Relaxed structures from a DFT study of these cases:
- an O vacancy with added 2 H near the interface of amorphous HfO2 on amorphous InGa3Zn2O8
- an O vacancy near the interface of amorphous HfO2 on amorphous InGa3Zn2O8

They can include metastable forms and reference structures, such as a clean host or a free molecule. Learned potentials proposed many of the starting structures, and made any amorphous part.

A periodic cell (Ga30H2Hf40In10O159Zn20, charge +1, net moment 1 μB), relaxed in r2SCAN:
261
Lattice="11 0 0 0 11 0 0 0 25.96" pbc="T T T"
Ga 0.866 4.847 0.205
O 0.627 1.324 0.357
Ga 1.825 9.346 0.537
O 4.29 10.983 0.649
O 4.522 5.734 0.714
O 0.576 8.017 0.787
O 3.465 8.452 0.901
Zn 4.774 1.884 0.978
O 10.272 5.826 0.95
In 9.728 2.435 1.073
O 7.696 9.959 1.322
Zn 7.282 0.849 1.716
O 1.836 5.505 1.686
O 7.183 5.864 1.705
Zn 7.094 7.965 1.777
In 9.79 9.82 1.821
O 1.034 10.354 1.912
Ga 1.402 1.289 2.107
O 6.227 2.605 2.127
Zn 5.73 4.561 2.087
Ga 4.513 9.763 2.08
O 3.158 2.017 2.158
Ga 0.507 6.775 2.269
O 9.06 7.786 2.308
O 0.589 3.032 2.353
O 9.34 0.858 2.453
O 8.892 3.711 2.536
Ga 8.902 5.592 2.512
In 3.469 6.761 2.451
Zn 2.635 3.83 2.675
O 5.244 8.064 2.839
O 5.774 0.043 2.98
O 1.705 7.856 3.159
O 4.246 4.883 3.354
O 3.347 10.157 3.454
Zn 7.57 2.83 3.615
O 10.591 5.791 3.558
Zn 4.056 1.002 3.678
Ga 1.51 9.667 3.71
Ga 0.17 4.059 3.867
O 1.182 0.752 4.037
O 10.325 9.634 3.985
O 8.17 6.044 4.266
In 10.094 0.789 4.479
In 9.081 7.932 4.47
Ga 6.763 10.631 4.454
O 1.904 4.227 4.551
Ga 5.476 7.853 4.683
O 7.12 8.865 4.684
O 3.466 6.874 4.846
O 8.03 0.965 4.919
O 10.224 2.945 4.992
O 6.609 3.523 5.085
Ga 3.465 5.028 5.133
O 3.709 1.92 5.271
Ga 7.22 5.159 5.52
O 1.661 9.362 5.587
O 5.886 6.395 5.696
O 5.91 0.217 5.984
In 1.916 1.214 6
Zn 5.075 2.883 6.148
Ga 2.762 8.018 6.077
O 4.58 8.675 6.3
O 9.749 7.899 6.449
O 10.814 0.323 6.544
Zn 0.021 9.326 6.619
Ga 7.474 1.115 6.746
Ga 10.437 3.368 6.756
O 4.058 4.502 6.819
Ga 4.747 10.364 7.063
O 7.984 5.12 7.231
O 10.586 5.135 7.16
O 1.053 2.638 7.291
O 3.075 0.032 7.433
Zn 5.665 7.228 7.374
Ga 9.173 6.537 7.545
O 6.315 2.302 7.579
O 9.088 2.301 7.567
O 2.042 7.418 7.674
O 8.309 10.758 7.806
Zn 1.008 5.794 8.146
Ga 9.94 0.631 8.197
O 7.436 7.552 8.193
O 0.432 9.789 8.622
O 5.78 10.205 8.585
In 7.702 3.602 8.681
Ga 4.187 4.665 8.72
Ga 7.517 9.326 8.752
O 4.549 6.684 8.86
Ga 2.209 10.348 8.905
Zn 1.755 2.626 8.993
Zn 5.404 1.708 9.189
O 3.744 2.874 9.154
O 10.24 6.757 9.169
Ga 2.851 7.378 9.396
O 5.979 4.609 9.516
O 2.404 5.454 9.551
O 3.416 9.162 9.682
Ga 10.796 8.544 9.853
O 1.901 0.765 9.993
O 9.046 9.137 10.006
O 9.86 0.999 10.051
O 7.126 2.155 10.137
In 6.303 6.573 10.139
Ga 4.996 9.887 10.364
O 8.939 4.015 10.546
O 6.498 8.716 10.459
Ga 9.622 5.744 10.637
O 1.343 7.79 10.587
O 4.819 0.683 10.693
O 1.264 3.157 10.774
Ga 8.181 0.858 10.889
Zn 0.418 0.342 11.117
In 3.279 2.003 11.206
O 8.157 6.646 11.204
H 7.49 10.535 11.229
Ga 1.942 4.863 11.376
Ga 8.136 8.501 11.479
Zn 7.296 3.381 11.7
O 3.622 4.055 11.7
O 0.053 5.303 11.682
O 5.176 6.744 11.942
O 0.031 9.576 11.9
In 10.427 3.125 11.971
O 4.868 9.681 12.42
Ga 4.814 5.085 12.549
Ga 1.098 8.037 12.46
H 5.385 10.49 12.544
O 8.009 1.648 12.609
O 10.966 1.285 12.804
O 2.124 6.319 12.806
O 2.866 0.924 12.942
O 6.299 4.136 13.067
Zn 5.903 8.063 13.217
O 7.775 8.608 13.227
O 1.302 3.663 13.387
O 10.593 7.367 13.385
Zn 10.348 10.438 13.496
Zn 3.381 10.185 13.636
O 9.703 4.13 13.782
Hf 0.274 5.469 13.86
O 2.173 8.646 13.928
Hf 1.577 1.875 14.144
Hf 7.375 0.992 14.402
O 4.289 5.284 14.374
Zn 9.04 7.681 14.513
Hf 3.19 6.968 14.685
O 8.923 10.767 14.782
O 5.666 2.101 14.867
O 4.972 7.985 14.889
O 0.558 10.819 15.038
Hf 5.687 4.093 15.137
O 1.676 5.722 15.35
O 6.061 10.638 15.289
O 8.463 2.225 15.503
O 3.022 2.43 15.537
O 3.265 10.567 15.536
O 7.286 5.152 15.636
O 10.096 5.978 15.576
O 0.431 2.192 15.8
Hf 9.104 4.21 15.814
O 7.995 8.022 16.061
Hf 9.983 0.881 16.173
Hf 4.529 0.976 16.207
Hf 1.547 9.498 16.224
Hf 6.162 8.894 16.445
O 2.734 7.752 16.566
O 10.988 8.118 16.684
O 10.942 4.141 17.046
O 5.376 4.021 17.104
Hf 0.683 6.213 17.079
Hf 1.823 3.011 17.183
O 5.489 7.218 17.535
O 10.194 10.4 17.521
O 5.951 1.237 17.633
O 8.425 4.29 17.722
Hf 9.143 8.529 17.743
O 9.514 1.826 17.939
O 3.492 1.895 17.93
Hf 6.832 5.639 17.861
O 7.493 9.727 17.903
O 4.92 9.759 17.9
O 2.131 10.156 17.923
O 2.18 4.865 17.997
Hf 3.685 8.101 18.45
O 1.039 1.813 18.588
O 8.244 6.888 18.642
Hf 5.282 2.86 18.849
Hf 10.05 3.659 18.91
O 10.745 5.792 18.892
O 1.663 7.539 18.96
Hf 10.082 0.424 19.308
Hf 6.419 10.975 19.252
Hf 2.676 0.535 19.379
O 6.087 4.783 19.478
O 10.146 8.477 19.535
O 3.846 6.478 19.677
O 6.93 2.108 19.813
Hf 1.785 5.649 19.924
O 4.638 0.954 20.012
O 3.26 9.438 20.089
O 8.361 10.821 20.135
O 8.844 4.55 20.249
O 0.795 10.81 20.216
O 0.723 3.934 20.307
Hf 9.474 6.519 20.447
O 9.856 2.104 20.49
O 4.177 3.461 20.451
Hf 0.977 8.789 20.526
O 6.143 9.762 20.941
O 2.363 1.65 21.151
Hf 4.742 5.338 21.216
Hf 7.627 3.273 21.308
O 0.419 6.811 21.251
O 8.054 7.696 21.296
Hf 0.555 2.338 21.555
O 2.655 5.601 21.745
Hf 8.115 9.633 21.824
Hf 4.373 9.055 21.877
O 10.278 9.488 21.926
Hf 4.211 2.034 22.037
O 6.646 4.906 22.009
O 5.306 7.194 22.019
O 2.289 8.443 22.15
O 9.162 5.728 22.442
O 6.231 2.151 22.501
O 4.212 10.976 22.515
O 4.247 3.997 22.915
Hf 7.259 6.679 22.945
O 8.703 2.845 22.959
O 0.476 3.518 23.134
Hf 1.632 6.764 23.092
O 0.432 0.956 23.225
O 7.245 8.699 23.502
O 8.686 10.771 23.492
Hf 10.677 10.164 23.747
Hf 9.638 4.424 23.909
O 0.308 8.2 23.945
O 3.172 1.728 24.022
O 4.296 8.931 24.009
Hf 7.107 2.198 24.41
O 3.115 6.374 24.396
O 0.324 5.799 24.525
O 5.813 5.971 24.459
Hf 3.92 10.866 24.556
O 6.068 0.309 24.666
Hf 1.267 2.199 24.665
O 8.514 6.495 24.712
Hf 4.145 4.49 24.815
O 1.92 10.279 24.93
O 8.038 3.902 25.11
Hf 7.506 9.979 25.16
O 5.425 3 25.394
Hf 10.194 7.365 25.402
Hf 4.655 7.462 25.352
O 10.677 3.498 25.52
O 2.334 3.83 25.483
O 9.615 9.415 25.511
Zn 7.193 5.47 25.813
O 8.206 1.243 25.869
O 6.31 8.389 25.953

A periodic cell (Ga30H2Hf40In10O159Zn20, charge +2), relaxed in r2SCAN:
261
Lattice="11 0 0 0 11 0 0 0 25.96" pbc="T T T"
O 6.308 8.396 0.008
Ga 0.875 4.836 0.214
O 0.625 1.313 0.358
Ga 1.829 9.34 0.551
O 4.527 5.731 0.727
O 4.302 10.975 0.657
O 0.571 8.022 0.817
O 3.468 8.45 0.911
Zn 4.777 1.878 0.982
O 10.288 5.821 0.956
In 9.726 2.427 1.076
O 7.712 9.946 1.34
Zn 7.288 0.838 1.733
O 1.848 5.499 1.696
O 7.193 5.861 1.715
Zn 7.099 7.961 1.786
In 9.803 9.808 1.834
O 1.046 10.355 1.928
Ga 1.408 1.288 2.108
O 6.227 2.606 2.141
Zn 5.731 4.562 2.086
Ga 4.521 9.761 2.091
O 3.165 2.014 2.164
Ga 0.524 6.768 2.284
O 9.062 7.771 2.33
O 0.6 3.027 2.361
O 9.346 0.855 2.464
O 8.905 3.712 2.544
Ga 8.913 5.597 2.525
In 3.48 6.757 2.46
Zn 2.648 3.826 2.693
O 5.248 8.063 2.853
O 5.789 0.043 2.995
O 1.722 7.852 3.174
O 4.258 4.884 3.371
O 3.362 10.158 3.471
Zn 7.566 2.858 3.615
O 10.604 5.786 3.567
Zn 4.071 1.005 3.683
Ga 1.525 9.666 3.72
Ga 0.182 4.056 3.871
O 10.324 9.633 3.997
O 1.189 0.753 4.05
O 8.191 6.037 4.29
In 10.101 0.793 4.486
In 9.078 7.936 4.482
Ga 6.763 10.628 4.478
O 1.914 4.239 4.567
Ga 5.473 7.852 4.7
O 7.119 8.861 4.697
O 8.043 0.947 4.944
O 3.493 6.882 4.861
O 10.242 2.949 5.007
O 6.635 3.529 5.108
Ga 3.481 5.03 5.15
O 3.719 1.952 5.259
Ga 7.233 5.167 5.545
O 1.657 9.353 5.592
O 5.908 6.407 5.717
O 5.915 0.204 6.011
In 1.934 1.231 5.994
Ga 2.771 8.024 6.083
Zn 5.088 2.885 6.16
O 4.588 8.672 6.336
O 10.822 0.33 6.546
O 9.745 7.904 6.46
Zn 0.021 9.331 6.627
Ga 7.491 1.1 6.763
Ga 10.457 3.37 6.77
O 4.093 4.517 6.832
Ga 4.763 10.352 7.116
O 10.563 5.127 7.225
O 1.072 2.638 7.295
O 7.963 5.16 7.275
O 3.077 0.036 7.401
Zn 5.663 7.226 7.395
O 6.336 2.304 7.571
O 9.114 2.303 7.582
Ga 9.164 6.57 7.579
O 2.042 7.419 7.667
O 8.329 10.764 7.843
Ga 9.972 0.623 8.214
Zn 0.983 5.827 8.182
O 7.413 7.597 8.241
O 0.422 9.842 8.629
O 5.781 10.309 8.649
In 7.711 3.593 8.676
Ga 4.217 4.667 8.748
Ga 7.473 9.377 8.824
O 4.559 6.658 8.886
Ga 2.226 10.362 8.887
Zn 1.776 2.664 8.997
O 3.785 2.874 9.121
Zn 5.475 1.554 9.151
O 10.224 6.822 9.183
Ga 2.854 7.394 9.388
O 2.386 5.463 9.546
O 6.023 4.606 9.576
O 3.46 9.174 9.578
Ga 10.796 8.639 9.917
O 1.98 0.797 9.965
O 9.925 1.02 10.068
O 7.169 2.105 10.095
In 6.336 6.603 10.142
O 9.027 9.191 10.064
O 8.893 4.073 10.528
O 6.495 8.769 10.509
Ga 9.612 5.788 10.632
O 1.356 7.817 10.561
Ga 4.92 9.892 10.599
O 4.876 0.719 10.749
O 1.206 3.168 10.76
Ga 8.253 0.885 10.912
Zn 0.537 0.479 11.142
In 3.373 2.077 11.144
O 8.176 6.698 11.24
Ga 1.901 4.872 11.379
Ga 8.108 8.54 11.537
H 7.597 10.602 11.475
Zn 7.223 3.436 11.625
O 3.6 4.118 11.656
O 0.021 5.316 11.669
O 0.113 9.633 11.8
In 10.367 3.108 12.003
O 5.355 6.617 11.983
Ga 1.135 8.082 12.448
O 4.587 9.448 12.362
O 8.206 1.869 12.539
Ga 4.871 5.002 12.577
O 2.098 6.388 12.777
O 2.942 1.112 12.906
O 0.1 1.321 12.896
O 6.108 3.746 13.136
Zn 5.777 8.155 13.156
O 1.276 3.776 13.343
O 10.574 7.42 13.324
O 7.757 8.606 13.312
Zn 10.417 10.499 13.371
Zn 3.43 10.309 13.54
O 9.643 4.149 13.757
Hf 0.201 5.511 13.825
O 2.11 8.717 13.988
H 8.207 9.866 14.126
Hf 7.173 1.211 14.207
Hf 1.787 2.078 14.172
O 4.222 5.333 14.313
O 8.651 10.755 14.366
Hf 3.124 6.999 14.632
Zn 9.099 7.624 14.56
O 4.927 7.968 14.892
O 5.503 1.972 15.045
O 0.069 10.411 15.149
O 6.132 10.591 15.243
Hf 5.223 3.93 15.296
O 1.578 5.797 15.295
O 2.92 10.94 15.35
O 8.426 2.153 15.384
O 3.051 2.992 15.511
O 9.955 5.975 15.548
O 7.001 4.966 15.646
Hf 8.886 4.237 15.723
O 0.61 1.863 15.832
Hf 9.898 0.832 16.096
O 8.024 8.068 16.056
Hf 1.502 9.463 16.149
Hf 4.603 0.575 16.371
Hf 6.139 8.782 16.373
O 2.663 7.727 16.551
O 10.92 8.097 16.782
O 10.918 4.069 16.914
Hf 0.606 6.191 17.049
Hf 1.815 3.007 17.2
O 5.204 4.037 17.258
O 4.635 9.768 17.416
O 9.844 10.417 17.531
O 5.46 7.205 17.566
O 5.99 1.161 17.734
O 8.387 4.284 17.677
O 9.575 1.861 17.834
Hf 9.037 8.503 17.826
O 3.464 1.78 17.857
Hf 6.745 5.564 17.896
O 1.995 10.194 17.867
O 2.109 4.866 17.98
O 7.263 9.58 18.048
Hf 3.624 8.048 18.417
O 1.017 1.812 18.672
O 8.164 6.824 18.664
Hf 10.044 3.667 18.85
Hf 5.244 2.786 18.904
O 10.701 5.756 18.856
O 1.647 7.536 18.995
Hf 10.153 0.485 19.246
Hf 6.546 0.028 19.394
Hf 2.654 0.495 19.369
O 6.103 4.698 19.548
O 3.825 6.408 19.636
O 10.092 8.407 19.574
O 6.957 2.095 19.857
Hf 1.768 5.64 19.924
O 4.641 0.941 20.02
O 3.413 9.432 19.982
O 8.826 4.518 20.208
O 0.79 10.749 20.204
O 8.462 10.819 20.164
O 0.704 3.94 20.304
O 9.846 2.116 20.45
Hf 9.436 6.467 20.45
O 4.124 3.435 20.461
Hf 0.886 8.746 20.553
O 6.204 9.802 21.023
O 2.344 1.61 21.152
Hf 4.722 5.317 21.224
Hf 7.624 3.3 21.33
O 0.387 6.76 21.267
O 8.06 7.676 21.323
Hf 0.545 2.342 21.535
O 2.651 5.594 21.742
Hf 4.388 9.047 21.857
Hf 8.171 9.613 21.865
O 6.617 4.901 22.047
O 5.302 7.189 21.997
O 10.314 9.436 21.973
Hf 4.185 2.018 22.058
O 2.304 8.424 22.078
O 9.123 5.665 22.43
O 6.209 2.152 22.51
O 4.191 10.958 22.515
O 4.226 3.989 22.925
O 8.694 2.827 22.971
Hf 7.256 6.667 22.96
O 0.469 3.504 23.132
Hf 1.648 6.756 23.095
O 0.439 0.947 23.222
O 7.281 8.685 23.53
O 8.724 10.759 23.517
Hf 10.72 10.157 23.787
Hf 9.637 4.407 23.922
O 3.175 1.712 24.033
O 0.365 8.195 23.98
O 4.295 8.913 23.999
Hf 7.099 2.187 24.414
O 3.121 6.366 24.402
O 0.332 5.784 24.52
O 5.819 5.972 24.476
Hf 3.931 10.848 24.558
O 6.073 0.291 24.66
Hf 1.266 2.191 24.661
O 8.538 6.472 24.711
Hf 4.147 4.486 24.824
O 1.919 10.272 24.942
O 8.042 3.883 25.129
Hf 7.524 9.977 25.177
O 5.423 2.992 25.403
Hf 10.216 7.348 25.409
Hf 4.66 7.462 25.362
O 10.684 3.49 25.53
O 2.338 3.82 25.488
O 9.636 9.401 25.53
Zn 7.209 5.462 25.822
O 8.196 1.228 25.883

A periodic cell (Ga30H2Hf40In10O159Zn20, charge +2), relaxed in r2SCAN:
261
Lattice="11 0 0 0 11 0 0 0 25.96" pbc="T T T"
O 6.285 8.391 0.004
Ga 0.855 4.839 0.208
O 0.622 1.333 0.377
Ga 1.814 9.354 0.547
O 4.518 5.735 0.73
O 4.29 10.985 0.666
O 0.525 8.061 0.828
O 3.451 8.453 0.911
Zn 4.769 1.888 0.975
O 10.272 5.83 0.961
In 9.727 2.428 1.082
O 7.696 9.955 1.325
Zn 7.278 0.842 1.721
O 1.836 5.512 1.685
O 7.188 5.863 1.71
Zn 7.088 7.966 1.776
In 9.794 9.811 1.819
O 1.05 10.368 1.933
Ga 1.414 1.299 2.115
O 6.212 2.616 2.143
Zn 5.715 4.574 2.064
Ga 4.512 9.767 2.091
O 3.168 2.031 2.177
Ga 0.517 6.782 2.276
O 9.045 7.786 2.327
O 0.606 3.042 2.374
In 3.475 6.766 2.45
O 9.342 0.853 2.466
O 8.903 3.715 2.547
Ga 8.909 5.6 2.514
Zn 2.646 3.846 2.697
O 5.244 8.072 2.853
O 5.791 0.049 3.005
O 1.722 7.852 3.176
O 4.259 4.904 3.379
O 3.362 10.164 3.48
Zn 7.549 2.874 3.603
O 10.601 5.802 3.567
Zn 4.082 1.017 3.679
Ga 1.523 9.665 3.716
Ga 0.192 4.077 3.877
O 10.334 9.634 3.997
O 1.189 0.757 4.052
O 8.191 6.043 4.282
In 10.106 0.802 4.481
In 9.081 7.94 4.473
Ga 6.769 10.631 4.484
O 1.923 4.272 4.58
Ga 5.471 7.854 4.697
O 7.118 8.863 4.71
O 3.504 6.908 4.883
O 8.056 0.941 4.955
O 10.263 2.963 5.015
O 6.653 3.522 5.129
Ga 3.498 5.052 5.16
O 3.733 1.927 5.281
Ga 7.241 5.172 5.535
O 1.674 9.373 5.603
O 5.907 6.404 5.71
O 5.934 0.212 6.029
In 1.949 1.173 5.99
Ga 2.798 8.055 6.11
Zn 5.1 2.873 6.172
O 9.77 7.894 6.45
O 4.616 8.687 6.366
O 10.834 0.318 6.551
Zn 0.03 9.329 6.631
Ga 7.508 1.101 6.769
Ga 10.518 3.371 6.772
O 4.11 4.51 6.845
Ga 4.79 10.369 7.146
O 1.116 2.607 7.286
O 10.588 5.116 7.29
O 7.968 5.195 7.271
O 3.094 0.023 7.432
Zn 5.719 7.244 7.384
O 6.367 2.315 7.596
O 9.154 2.307 7.566
Ga 9.182 6.587 7.587
O 2.087 7.451 7.708
O 8.351 10.777 7.86
Ga 9.998 0.636 8.213
Zn 1.019 5.865 8.197
O 7.436 7.635 8.259
In 7.774 3.592 8.633
O 0.446 9.825 8.651
O 5.796 10.382 8.69
Ga 4.261 4.663 8.757
Zn 1.914 2.598 8.943
O 4.615 6.637 8.869
Ga 7.489 9.414 8.856
Ga 2.252 10.331 8.914
Zn 5.5 1.569 9.198
O 3.864 2.879 9.168
O 10.252 6.858 9.188
Ga 2.912 7.405 9.428
O 2.451 5.497 9.564
O 3.512 9.177 9.638
O 6.109 4.592 9.663
Ga 10.811 8.634 9.944
O 1.99 0.771 9.982
O 9.995 1.053 10.059
O 7.253 2.074 10.109
O 9.047 9.227 10.104
In 6.328 6.649 10.167
O 8.968 4.069 10.445
O 6.537 8.836 10.526
Ga 9.635 5.798 10.617
O 1.384 7.835 10.607
O 1.345 3.19 10.687
Ga 4.956 9.943 10.664
O 4.892 0.779 10.828
Ga 8.375 0.937 10.976
Zn 0.578 0.35 11.185
O 8.176 6.68 11.2
In 3.319 2.032 11.264
Zn 7.053 3.558 11.403
Ga 1.983 4.894 11.363
O 0.074 5.305 11.623
Ga 8.138 8.522 11.561
O 3.638 4.075 11.71
H 7.821 10.702 11.738
In 10.523 3.164 11.78
O 5.183 6.739 11.924
O 0.068 9.579 11.909
O 4.715 9.558 12.442
Ga 1.106 8.012 12.499
Ga 4.802 5.12 12.59
O 10.79 1.3 12.723
O 8.034 1.968 12.686
O 2.126 6.299 12.812
O 2.614 0.87 12.86
O 6.274 4.099 13.007
H 8.587 2.636 13.173
Zn 5.794 8.164 13.215
O 1.254 3.626 13.311
O 10.55 7.308 13.331
O 7.739 8.511 13.298
Zn 10.267 10.416 13.459
Zn 3.409 10.205 13.591
O 9.64 4.039 13.689
Hf 0.232 5.415 13.829
O 2.083 8.614 14.022
Hf 1.395 1.83 14.13
Hf 7.156 0.881 14.374
O 4.307 5.259 14.416
Zn 8.973 7.509 14.537
Hf 3.159 6.942 14.719
O 8.805 10.771 14.673
O 5.477 2.039 14.815
O 4.929 7.943 14.937
O 0.469 10.88 15.03
Hf 5.742 4.045 15.096
O 1.625 5.662 15.335
O 5.987 10.6 15.368
O 8.202 2.159 15.468
O 2.789 2.304 15.545
O 10.056 5.883 15.528
O 3.207 10.525 15.492
O 7.339 5.077 15.597
O 0.074 2.326 15.656
Hf 9.153 4.065 15.822
Hf 9.819 0.854 16.127
O 7.943 7.941 16.096
Hf 4.41 0.945 16.228
Hf 1.488 9.487 16.17
Hf 6.114 8.823 16.478
O 2.647 7.698 16.587
O 10.927 8.085 16.649
O 5.377 3.978 17.053
O 10.929 4.152 17.095
Hf 0.673 6.213 17.08
Hf 1.72 3.011 17.173
O 10.129 10.382 17.471
O 5.865 1.207 17.625
O 5.44 7.169 17.554
O 8.422 4.268 17.699
Hf 9.098 8.499 17.745
Hf 6.825 5.606 17.826
O 9.423 1.822 17.894
O 3.422 1.917 17.931
O 4.87 9.715 17.918
O 7.452 9.704 17.902
O 2.095 10.156 17.869
O 2.163 4.84 18.002
O 0.941 1.771 18.519
Hf 3.63 8.075 18.454
O 8.21 6.857 18.654
Hf 5.234 2.851 18.826
Hf 10.006 3.644 18.93
O 10.717 5.782 18.902
O 1.613 7.522 18.962
Hf 6.375 10.96 19.244
Hf 10.04 0.414 19.256
Hf 2.629 0.506 19.363
O 6.053 4.766 19.441
O 10.108 8.464 19.53
O 3.798 6.468 19.688
O 6.877 2.092 19.799
Hf 1.743 5.627 19.931
O 4.584 0.934 20.001
O 3.195 9.434 20.081
O 8.33 10.81 20.12
O 0.743 10.797 20.187
O 0.692 3.899 20.301
O 8.803 4.537 20.255
O 4.152 3.451 20.448
Hf 9.437 6.509 20.449
O 9.822 2.081 20.462
Hf 0.932 8.777 20.533
O 6.105 9.757 20.938
O 2.315 1.636 21.127
Hf 4.708 5.33 21.207
Hf 7.572 3.258 21.3
O 0.385 6.798 21.261
O 8.021 7.692 21.298
Hf 0.507 2.305 21.556
O 2.619 5.582 21.75
Hf 8.079 9.631 21.815
Hf 4.335 9.047 21.875
O 10.25 9.467 21.929
Hf 4.173 2.022 22.022
O 6.611 4.904 21.992
O 5.269 7.188 22.021
O 2.261 8.432 22.149
O 6.193 2.143 22.503
O 9.125 5.724 22.451
O 4.179 10.968 22.516
O 8.676 2.832 22.94
O 4.219 3.987 22.911
Hf 7.227 6.678 22.945
O 0.449 3.498 23.132
Hf 1.612 6.755 23.095
O 0.409 0.94 23.233
O 7.204 8.7 23.497
O 8.658 10.766 23.488
Hf 10.646 10.151 23.744
Hf 9.623 4.407 23.892
O 3.152 1.725 24.018
O 0.306 8.2 23.965
O 4.273 8.93 24.011
Hf 7.091 2.195 24.407
O 3.094 6.366 24.407
O 0.302 5.791 24.527
O 5.79 5.966 24.464
Hf 3.911 10.868 24.559
O 6.055 0.308 24.674
Hf 1.25 2.19 24.667
O 8.487 6.533 24.722
Hf 4.128 4.484 24.803
O 1.916 10.291 24.949
O 8.014 3.915 25.081
Hf 7.487 9.965 25.157
O 5.41 3 25.399
Hf 10.18 7.358 25.407
Hf 4.634 7.462 25.35
O 10.657 3.497 25.525
O 2.317 3.823 25.485
O 9.593 9.414 25.507
Zn 7.187 5.481 25.811
O 8.19 1.263 25.885
